Relaxed point defects in MoO3 (Cc)

Each is one defect in a periodic cell, named by the atoms that it adds and removes. Nearby atoms may have rearranged, and its site needn't be the most stable one. Unless it was free, the lattice is the bulk crystal's, which may come from another functional.

One interstitial H atom (HMo16O48, charge -1), loosely relaxed in r2SCAN:
65
Lattice="-10.3105 0 0.097 -0.0926 0 10.3376 -5.1089 10.2713 -5.1203" pbc="T T T"
Mo -6.383 10.188 -4.842
O -12.886 8.27 -3.847
O -7.683 9.624 -3.793
O -10.329 9.062 -3.191
Mo -11.633 8.039 -2.616
Mo -3.781 5.239 -2.33
O -12.86 6.434 -1.884
O -3.329 3.772 -1.253
O -7.073 3.862 -1.296
O -10.335 7.093 -1.328
O -12.195 9.036 -1.285
O -8.452 9 -1.273
O -5.149 5.681 -1.167
O -7.756 6.369 -0.618
Mo -3.916 2.248 -0.191
Mo -9.087 7.376 -0.097
Mo -6.327 5.044 0.313
Mo -11.534 10.205 0.37
O -10.3 8.97 0.617
O -5.216 3.735 0.67
O -4.415 1.237 1.236
O -0.701 1.264 1.243
O -2.598 3.142 1.217
O -7.765 8.323 1.238
O -7.736 4.565 1.327
O -9.64 6.409 1.271
O -5.84 6.407 1.352
O -12.846 9.615 1.384
O -10.352 3.919 1.99
O -5.172 8.995 1.96
Mo -6.548 7.999 2.47
Mo -11.686 2.903 2.556
Mo -3.842 0.129 2.86
Mo -8.957 5.185 2.909
O -2.572 1.316 3.178
O -7.747 6.455 3.19
O -10.354 1.956 3.843
O -7.051 8.998 3.846
O -5.174 0.647 3.893
O -8.424 3.838 3.898
O -12.228 3.891 3.91
O -10.296 5.734 3.94
H -12.316 6.868 3.887
O -5.25 7.05 3.879
O -13.566 8.921 3.955
O -12.838 6.387 4.55
O -7.786 1.213 4.564
Mo -9.147 2.209 5.119
Mo -4.114 7.465 5.13
Mo -11.568 5.021 5.582
O -10.319 3.768 5.805
O -5.229 8.901 5.804
O -9.686 1.161 6.43
O -7.84 3.131 6.434
O -5.892 1.277 6.488
O -2.554 4.474 6.546
O -4.47 6.285 6.475
O -11.024 6.391 6.544
O -5.283 3.887 7.147
Mo -6.608 2.883 7.692
Mo -9.029 0.017 8.105
O -7.807 1.265 8.356
O -5.308 1.913 8.989
O -10.337 0.577 9.117
O -2.673 1.163 9.656

One interstitial H atom (HMo16O48, atomic moments summing to 0.9 μB), loosely relaxed in r2SCAN:
65
Lattice="-10.3105 0 0.097 -0.0926 0 10.3376 -5.1089 10.2713 -5.1203" pbc="T T T"
O -12.886 8.286 -3.828
O -7.626 9.653 -3.721
O -10.306 9.025 -3.119
Mo -11.661 8.04 -2.572
Mo -8.709 10.216 -2.398
Mo -3.799 5.214 -2.207
O -12.864 6.448 -1.875
O -7.046 3.914 -1.278
O -3.258 3.858 -1.224
O -5.112 5.774 -1.198
O -10.342 7.106 -1.244
O -12.206 9.039 -1.231
O -8.434 8.981 -1.178
O -2.615 1.224 -0.59
O -7.764 6.344 -0.558
Mo -3.951 2.229 -0.051
Mo -9.101 7.357 -0.009
Mo -1.072 0.008 0.191
Mo -6.406 5.055 0.393
Mo -11.508 10.208 0.406
O -5.17 3.816 0.643
O -10.289 8.973 0.676
O -4.51 1.231 1.303
O -0.728 1.331 1.323
O -2.647 3.176 1.273
O -9.644 6.368 1.344
O -7.775 8.292 1.303
O -7.72 4.505 1.409
O -5.862 6.417 1.362
O -12.836 9.657 1.447
O -5.197 9.054 1.998
O -10.366 3.949 2.058
Mo -11.698 2.922 2.588
Mo -6.541 8.055 2.551
Mo -9.001 5.233 3.01
O -2.6 1.301 3.211
O -7.753 6.459 3.251
H -5.545 1.5 3.557
O -5.196 0.664 3.899
O -10.375 1.979 3.909
O -5.226 7.098 3.854
O -7.092 9.058 3.887
O -12.239 3.901 3.953
O -8.454 3.859 3.972
O -10.31 5.776 4.03
O -13.597 8.95 3.992
O -7.786 1.238 4.597
O -12.96 6.322 4.665
Mo -3.99 7.34 5.101
Mo -9.144 2.232 5.151
Mo -11.6 5.038 5.62
O -5.194 8.935 5.789
O -10.348 3.81 5.859
O -4.529 6.348 6.449
O -9.673 1.221 6.494
O -5.884 1.298 6.511
O -7.817 3.168 6.467
O -2.599 4.484 6.54
O -11.061 6.402 6.591
O -5.242 3.928 7.183
Mo -6.592 2.915 7.718
Mo -8.966 0.042 8.109
O -7.76 1.31 8.389
O -5.266 1.98 9.033
O -10.271 0.627 9.247

One interstitial H atom (HMo32O96, charge +1), loosely relaxed in r2SCAN:
129
Lattice="10.2179 0 10.2406 10.3105 10.2713 -0.097 -10.3105 10.2713 0.097" pbc="T T T"
Mo 9.084 10.193 0.228
Mo -1.123 10.251 0.2
Mo 3.929 5.035 0.281
Mo 3.926 15.329 0.285
O 5.162 14.091 0.519
O 0.038 8.993 0.553
O -5.141 14.069 0.641
O 0.014 19.229 0.566
O 7.702 13.44 1.134
O 0.68 6.367 1.206
O 4.463 6.405 1.244
O 2.556 8.292 1.164
O 7.768 9.645 1.241
O 5.839 11.503 1.158
O 9.622 11.557 1.201
O 0.685 16.645 1.219
O 2.552 18.572 1.192
O 2.609 4.496 1.292
O -2.538 9.64 1.309
O -4.482 11.482 1.275
O -0.692 11.547 1.288
O -2.617 13.416 1.262
O 2.606 14.781 1.295
O 4.468 16.682 1.267
O -0.037 3.935 1.945
O 5.118 9.064 1.888
O -0.05 14.222 1.935
O -5.17 9.026 1.984
Mo 3.784 8.049 2.425
Mo 8.933 13.185 2.377
Mo 3.775 18.314 2.437
Mo -1.37 13.212 2.5
Mo -3.623 10.214 2.725
Mo 6.483 10.362 2.834
Mo 1.322 5.221 2.891
Mo 1.33 15.508 2.887
O 2.558 6.461 3.121
O 7.725 11.594 3.081
O 2.574 16.736 3.142
O -2.546 11.524 3.157
H 4.832 1.541 3.465
O 5.099 7.106 3.737
O 10.273 12.252 3.692
O 8.396 14.176 3.729
O 3.234 9.047 3.762
O 7.017 8.995 3.806
O 5.165 10.908 3.846
O -0.059 12.257 3.783
O -1.942 14.186 3.836
O 5.092 17.384 3.774
O 3.242 19.329 3.773
O 1.879 3.863 3.865
O 0.009 5.767 3.907
O -3.299 8.987 3.905
O -5.156 10.953 3.875
O 1.86 14.136 3.851
O 0.011 16.05 3.9
O 12.856 11.503 4.392
O 7.679 6.353 4.458
O 2.513 11.488 4.498
O 7.654 16.601 4.468
Mo 11.499 12.507 4.936
Mo 6.331 7.367 4.982
Mo 1.179 12.502 5.037
Mo 6.317 17.601 5.029
Mo 14.209 10.196 5.332
Mo 9.043 5.071 5.407
Mo 3.879 10.19 5.441
Mo 9.034 15.309 5.406
O 10.285 14.082 5.646
O 5.12 8.957 5.683
O -0.036 14.099 5.734
O 5.14 19.25 5.676
O 5.798 6.379 6.336
O 7.667 8.306 6.295
O 10.963 11.492 6.272
O 14.739 11.561 6.305
O 2.497 13.442 6.347
O 12.825 13.435 6.258
O 7.642 18.552 6.31
O 7.731 4.525 6.422
O 9.594 6.432 6.381
O 12.888 9.652 6.361
O 0.631 11.504 6.374
O 4.414 11.552 6.418
O 7.721 14.759 6.424
O 5.76 16.611 6.359
O 9.568 16.677 6.371
O 2.562 9.639 6.45
O 10.233 9.075 7.011
O 5.081 3.955 7.054
O -0.093 9.06 7.107
O 5.078 14.181 7.077
Mo 8.891 8.048 7.536
Mo 14.066 13.205 7.499
Mo 3.723 13.177 7.596
Mo 8.886 18.314 7.556
Mo 11.631 10.351 7.909
Mo 6.44 5.243 8.016
Mo 1.276 10.352 8.049
Mo 6.442 15.469 8.024
O 12.843 11.582 8.196
O 7.685 6.476 8.258
O 2.517 11.588 8.291
O 7.673 16.71 8.257
O 15.373 12.256 8.803
O 13.503 14.186 8.841
O 10.227 7.13 8.866
O 12.132 9.011 8.924
O 8.355 9.065 8.882
O 5.048 12.238 8.925
O 3.19 14.167 8.949
O 10.208 17.378 8.863
O 8.341 19.311 8.894
O 6.975 3.873 8.98
O 5.122 5.784 9.028
O 1.816 8.991 9.024
O 10.277 10.913 8.959
O 6.984 14.111 9.006
O 5.126 16.018 9.036
O -0.038 10.903 9.061
O 17.939 11.487 9.523
O 12.791 6.321 9.553
O 7.617 11.485 9.626
O 12.781 16.621 9.58
Mo 11.472 7.339 10.106
Mo 16.602 12.502 10.059
Mo 11.44 17.637 10.109
Mo 6.272 12.498 10.164

One interstitial H atom (HMo16O48, charge +1), loosely relaxed in HSE06:
65
Lattice="-10.3105 0 0.097 -0.0926 0 10.3376 -5.1089 10.2713 -5.1203" pbc="T T T"
Mo -6.224 10.258 -4.909
O -12.871 8.283 -3.812
O -7.672 9.671 -3.813
O -10.313 9.008 -3.115
Mo -11.66 8.05 -2.561
Mo -8.732 10.213 -2.391
Mo -3.786 5.22 -2.189
O -12.869 6.443 -1.875
O -7.04 3.902 -1.292
O -3.256 3.879 -1.223
O -5.1 5.766 -1.21
O -10.33 7.12 -1.219
O -12.2 9.042 -1.249
O -8.419 8.998 -1.227
O -2.624 1.248 -0.597
O -7.781 6.355 -0.535
Mo -3.954 2.232 -0.057
Mo -9.112 7.333 0.014
Mo -6.394 5.054 0.412
Mo -11.529 10.202 0.429
O -5.166 3.831 0.645
O -10.305 8.997 0.663
O -4.489 1.229 1.272
O -0.698 1.258 1.29
O -2.611 3.144 1.293
O -9.654 6.362 1.337
O -7.769 8.282 1.315
O -7.702 4.509 1.397
O -5.859 6.398 1.372
O -12.861 9.67 1.442
O -5.221 9.04 2.014
O -10.372 3.928 2.065
Mo -6.55 8.046 2.547
Mo -11.69 2.942 2.615
Mo -8.987 5.223 3.028
O -2.562 1.23 3.164
O -7.757 6.441 3.253
H -5.485 1.529 3.576
O -5.175 0.664 3.876
O -10.356 1.983 3.912
O -12.249 3.888 3.942
O -5.196 7.132 3.891
O -7.086 9.041 3.873
O -8.448 3.87 3.976
O -10.294 5.757 4.02
O -13.614 9.024 4.013
O -7.796 1.246 4.613
O -12.956 6.334 4.667
Mo -3.959 7.325 5.114
Mo -9.143 2.224 5.152
Mo -11.58 5.043 5.647
O -5.189 9.019 5.798
O -10.352 3.819 5.858
O -4.527 6.372 6.438
O -9.676 1.223 6.468
O -5.901 1.269 6.521
O -7.803 3.151 6.489
O -2.585 4.501 6.529
O -11.05 6.385 6.601
O -5.254 3.929 7.184
Mo -6.579 2.938 7.718
Mo -8.999 0.058 8.122
O -7.817 1.282 8.41
O -5.263 1.991 9.048
O -10.378 0.604 9.158

One interstitial H atom (HMo16O48, atomic moments summing to 0.9 μB), loosely relaxed in HSE06:
65
Lattice="-10.3105 0 0.097 -0.0926 0 10.3376 -5.1089 10.2713 -5.1203" pbc="T T T"
O -12.872 8.281 -3.804
O -7.704 9.686 -3.783
O -10.327 9.016 -3.12
Mo -11.661 8.05 -2.566
Mo -8.691 10.208 -2.42
Mo -3.805 5.247 -2.205
O -12.865 6.438 -1.865
O -7.055 3.92 -1.297
O -3.286 3.887 -1.244
O -5.108 5.792 -1.208
O -10.315 7.117 -1.233
O -12.197 9.027 -1.233
O -8.403 8.987 -1.231
O -2.63 1.26 -0.588
O -7.759 6.37 -0.542
Mo -3.959 2.239 -0.064
Mo -9.096 7.358 -0.008
Mo -0.995 0.034 0.147
Mo -6.397 5.076 0.408
Mo -11.469 10.224 0.399
O -5.174 3.848 0.633
O -10.242 9.018 0.639
O -4.506 1.257 1.275
O -0.721 1.277 1.336
O -2.626 3.163 1.287
O -9.646 6.379 1.315
O -7.768 8.29 1.331
O -7.711 4.518 1.386
O -5.861 6.404 1.383
O -12.752 9.637 1.464
O -5.235 9.03 2.043
O -10.383 3.923 2.061
Mo -11.704 2.92 2.602
Mo -6.568 8.054 2.582
Mo -9.008 5.218 3.012
O -2.585 1.27 3.193
O -7.782 6.442 3.246
H -5.588 1.467 3.495
O -5.204 0.663 3.866
O -10.353 1.984 3.922
O -12.242 3.876 3.943
O -5.245 7.091 3.906
O -7.106 9.049 3.906
O -8.452 3.875 3.956
O -10.313 5.756 4.005
O -13.663 8.918 4.032
O -7.781 1.253 4.608
O -12.969 6.307 4.663
Mo -3.967 7.338 5.077
Mo -9.141 2.214 5.16
Mo -11.595 5.033 5.637
O -10.354 3.817 5.851
O -5.243 8.966 5.863
O -9.673 1.2 6.458
O -5.876 1.296 6.494
O -7.815 3.164 6.478
O -2.584 4.485 6.532
O -4.495 6.38 6.45
O -11.062 6.382 6.589
O -5.27 3.94 7.182
Mo -6.598 2.947 7.72
Mo -8.892 0 8.037
O -7.799 1.31 8.366
O -5.274 1.998 9.038
O -10.332 0.6 9.277

One interstitial H atom (HMo16O48, charge -1), loosely relaxed in HSE06:
65
Lattice="-10.3105 0 0.097 -0.0926 0 10.3376 -5.1089 10.2713 -5.1203" pbc="T T T"
Mo -6.368 10.175 -4.82
O -12.878 8.226 -3.811
O -7.705 9.654 -3.835
O -10.363 9.071 -3.193
Mo -11.627 8.043 -2.603
Mo -3.824 5.3 -2.321
O -12.86 6.4 -1.833
O -7.069 3.848 -1.303
O -3.369 3.782 -1.252
O -10.315 7.107 -1.325
O -12.192 9.021 -1.288
O -8.466 9.044 -1.307
O -5.165 5.712 -1.196
O -7.758 6.409 -0.615
Mo -3.9 2.253 -0.224
Mo -9.083 7.386 -0.1
Mo -6.33 5.054 0.336
Mo -11.541 10.2 0.382
O -10.3 8.994 0.608
O -5.209 3.79 0.66
O -4.404 1.29 1.213
O -2.558 3.153 1.223
O -9.631 6.431 1.242
O -7.747 8.335 1.241
O -0.693 1.235 1.257
O -7.73 4.568 1.294
O -5.833 6.389 1.359
O -12.839 9.609 1.377
O -10.341 3.908 1.998
O -5.177 8.961 1.98
Mo -6.565 8.01 2.478
Mo -11.675 2.906 2.55
Mo -3.855 0.158 2.855
Mo -8.958 5.179 2.919
O -2.586 1.317 3.166
O -7.752 6.442 3.163
O -7.069 8.992 3.82
O -5.173 0.663 3.872
O -10.328 1.967 3.865
O -12.206 3.872 3.892
O -8.413 3.864 3.895
O -10.274 5.74 3.914
H -12.304 6.801 3.866
O -5.244 7.05 3.906
O -13.589 8.94 3.991
O -12.812 6.342 4.546
O -7.797 1.216 4.579
Mo -9.142 2.196 5.133
Mo -4.09 7.456 5.102
Mo -11.575 5.015 5.607
O -10.314 3.803 5.792
O -5.271 8.912 5.81
O -9.702 1.173 6.414
O -5.898 1.247 6.486
O -7.836 3.108 6.46
O -2.534 4.452 6.531
O -4.456 6.251 6.533
O -11.021 6.365 6.553
O -5.299 3.848 7.162
Mo -6.609 2.88 7.709
Mo -9.033 0.003 8.124
O -7.824 1.23 8.361
O -5.302 1.89 8.999
O -10.354 0.577 9.083
O -2.679 1.188 9.646
